Relaxed structures: P63/mmc La(0001) on P63/mmc Ti3Al(0001)

7 cells of La(0001) on 3 of Ti3Al(0001), with [1-540] along [1-100]; the film is strained by +0.2% and +0.2% in the plane and −0.1% along its normal. The learned potential PET-MAD placed the film on the substrate, for up to three pairs of terminations. DFT then relaxed up to 6 Å on each side of the interface, with the rest of the substrate held and the rest of the film rigid, and the same atoms of each slab alone.

The strained slab of P63/mmc La(0001) alone (La28), relaxed in r2SCAN+rVV10:
28
Lattice="0 9.9428 0 -8.6107 -4.9714 0 0 0 22.4" pbc="T T F"
La -6.227 -2.994 6.863
La -3.767 -0.153 6.863
La -7.457 0.557 6.863
La -1.306 2.688 6.863
La -4.997 3.398 6.863
La -2.537 6.239 6.863
La -0.076 9.08 6.863
La -4.206 -2.422 9.691
La -7.896 -1.712 9.691
La -1.746 0.418 9.691
La -5.436 1.129 9.691
La -2.976 3.969 9.691
La -6.666 4.68 9.691
La -0.516 6.81 9.691
La -6.24 -3.022 12.741
La -3.78 -0.181 12.741
La -7.47 0.529 12.741
La -1.32 2.66 12.741
La -5.01 3.37 12.741
La -2.55 6.211 12.741
La -0.09 9.051 12.741
La -8.309 -3.731 15.504
La -5.848 -0.89 15.504
La -3.388 1.951 15.504
La -7.079 2.661 15.504
La -0.928 4.791 15.504
La -4.618 5.502 15.504
La -2.158 8.342 15.504
